Relaxed structures: Im-3m Nb(110) on C2/m Hf2Te(001)

11 cells of Nb(110) on 3 of Hf2Te(001), with [1-1-2] along [1-10]; the film is strained by +4.0% and −3.3% in the plane and −0.5% along its normal. The learned potential PET-MAD placed the film on the substrate, for up to three pairs of terminations. DFT then relaxed up to 6 Å on each side of the interface, with the rest of the substrate held and the rest of the film rigid, and the same atoms of each slab alone.

The interface (Hf48Nb55Te24), relaxed in r2SCAN+rVV10:
127
Lattice="1.8674 7.5784 0 -11.2041 0 0 0 0 43.2" pbc="T T F"
Te -7.469 2.062 7.07
Te -3.734 2.062 7.07
Te 0 2.062 7.07
Hf -9.339 4.18 7.466
Hf -5.604 4.18 7.466
Hf -1.869 4.18 7.466
Te -7.468 6.34 7.752
Te -3.733 6.34 7.752
Te 0.002 6.34 7.752
Hf -9.337 1.331 9.285
Hf -5.602 1.331 9.285
Hf -1.867 1.331 9.285
Hf -7.47 3.804 9.729
Hf -3.736 3.804 9.729
Hf -0.001 3.804 9.729
Hf -9.337 6.261 10.083
Hf -5.602 6.261 10.083
Hf -1.867 6.261 10.083
Hf -7.469 1.228 11.641
Hf -3.735 1.228 11.641
Hf 0 1.228 11.641
Hf -9.337 3.679 12.043
Hf -5.602 3.679 12.043
Hf -1.867 3.679 12.043
Hf -7.469 6.121 12.449
Hf -3.735 6.121 12.449
Hf 0 6.121 12.449
Te -9.337 1.16 13.903
Te -5.602 1.16 13.903
Te -1.867 1.16 13.903
Hf -7.469 3.266 14.615
Hf -3.735 3.266 14.615
Hf 0 3.266 14.615
Te -9.337 5.481 14.591
Te -5.602 5.481 14.591
Te -1.867 5.481 14.591
Te -7.469 1.948 17.186
Te -3.735 1.948 17.186
Te 0 1.948 17.186
Hf -9.337 4.164 17.161
Hf -5.602 4.164 17.161
Hf -1.867 4.164 17.161
Te -7.469 6.27 17.874
Te -3.735 6.27 17.874
Te 0 6.27 17.874
Hf -9.337 1.309 19.328
Hf -5.602 1.309 19.328
Hf -1.867 1.309 19.328
Hf -7.469 3.751 19.734
Hf -3.735 3.751 19.734
Hf 0 3.751 19.734
Hf -9.337 6.202 20.135
Hf -5.602 6.202 20.135
Hf -1.867 6.202 20.135
Hf -7.479 1.251 21.686
Hf -3.698 1.265 21.738
Hf -0.027 1.274 21.719
Hf -9.355 3.717 22.055
Hf -5.596 3.695 22.1
Hf -1.892 3.704 22.095
Hf -7.43 6.174 22.433
Hf -3.768 6.18 22.442
Hf -0.002 6.21 22.416
Te -9.337 1.113 23.969
Te -5.643 1.189 23.963
Te -1.804 1.193 24.185
Te -9.316 5.646 24.549
Te -1.894 5.577 24.532
Hf -7.612 3.27 24.62
Hf 0.103 3.358 24.61
Te -5.637 5.412 24.599
Hf -3.713 3.249 24.765
Nb -6.173 1.075 26.85
Nb -3.358 0.198 26.919
Nb -9.109 1.662 26.869
Nb -3.996 5.85 26.919
Nb -6.993 6.501 26.877
Nb -0.914 2.225 27.037
Nb 1.309 7.086 27.042
Nb -6.46 3.768 27.109
Nb -9.482 4.296 27.055
Nb -1.185 4.936 27.12
Nb -3.692 2.989 27.41
Nb -10.386 0.592 29.25
Nb -5.665 7.525 29.219
Nb -2.058 1.248 29.308
Nb -7.845 2.648 29.305
Nb 0.47 3.317 29.335
Nb -5.339 4.824 29.296
Nb -8.211 5.449 29.259
Nb 0.127 6.106 29.308
Nb -2.776 6.82 29.289
Nb -5.005 1.943 29.363
Nb -2.422 4.088 29.396
Nb -3.355 0.272 31.609
Nb -6.241 0.961 31.609
Nb -9.127 1.649 31.609
Nb -0.809 2.338 31.609
Nb -3.695 3.027 31.609
Nb -6.581 3.716 31.609
Nb -9.467 4.405 31.609
Nb -1.148 5.094 31.609
Nb -4.034 5.783 31.609
Nb -6.92 6.472 31.609
Nb 1.398 7.161 31.609
Nb -10.402 0.617 33.941
Nb -2.084 1.306 33.941
Nb -4.97 1.995 33.941
Nb -7.856 2.684 33.941
Nb 0.462 3.373 33.941
Nb -2.423 4.062 33.941
Nb -5.309 4.75 33.941
Nb -8.195 5.44 33.941
Nb 0.123 6.128 33.941
Nb -2.763 6.817 33.941
Nb -5.649 7.506 33.941
Nb -3.358 0.27 36.155
Nb -6.244 0.959 36.155
Nb -9.13 1.648 36.155
Nb -0.811 2.337 36.155
Nb -3.697 3.026 36.155
Nb -6.583 3.715 36.155
Nb -9.469 4.404 36.155
Nb -1.151 5.093 36.155
Nb -4.037 5.782 36.155
Nb -6.923 6.471 36.155
Nb 1.396 7.16 36.155

The strained slab of Im-3m Nb(110) alone (Nb55), relaxed in r2SCAN+rVV10:
55
Lattice="1.8674 7.5784 0 -11.2041 0 0 0 0 22.4" pbc="T T F"
Nb -3.383 0.25 6.656
Nb -6.269 0.939 6.656
Nb -9.155 1.628 6.656
Nb -0.837 2.317 6.656
Nb -3.723 3.006 6.656
Nb -6.609 3.695 6.656
Nb -9.495 4.383 6.656
Nb -1.177 5.072 6.656
Nb -4.062 5.761 6.656
Nb -6.948 6.45 6.656
Nb 1.37 7.139 6.656
Nb -10.428 0.596 8.869
Nb -2.109 1.285 8.869
Nb -4.995 1.974 8.869
Nb -7.881 2.663 8.869
Nb 0.437 3.352 8.869
Nb -2.449 4.041 8.869
Nb -5.335 4.73 8.869
Nb -8.221 5.418 8.869
Nb 0.098 6.108 8.869
Nb -2.788 6.796 8.869
Nb -5.674 7.485 8.869
Nb -3.381 0.251 11.198
Nb -6.267 0.94 11.198
Nb -9.152 1.628 11.198
Nb -0.834 2.317 11.198
Nb -3.72 3.006 11.198
Nb -6.606 3.695 11.198
Nb -9.492 4.384 11.198
Nb -1.174 5.073 11.198
Nb -4.06 5.762 11.198
Nb -6.946 6.451 11.198
Nb 1.373 7.14 11.198
Nb -10.428 0.596 13.53
Nb -2.109 1.285 13.53
Nb -4.995 1.974 13.53
Nb -7.881 2.663 13.53
Nb 0.437 3.352 13.53
Nb -2.449 4.041 13.53
Nb -5.335 4.729 13.53
Nb -8.221 5.418 13.53
Nb 0.097 6.107 13.53
Nb -2.788 6.796 13.53
Nb -5.674 7.485 13.53
Nb -3.383 0.249 15.744
Nb -6.269 0.938 15.744
Nb -9.155 1.627 15.744
Nb -0.837 2.316 15.744
Nb -3.723 3.005 15.744
Nb -6.609 3.694 15.744
Nb -9.495 4.383 15.744
Nb -1.176 5.072 15.744
Nb -4.062 5.761 15.744
Nb -6.948 6.45 15.744
Nb 1.37 7.139 15.744
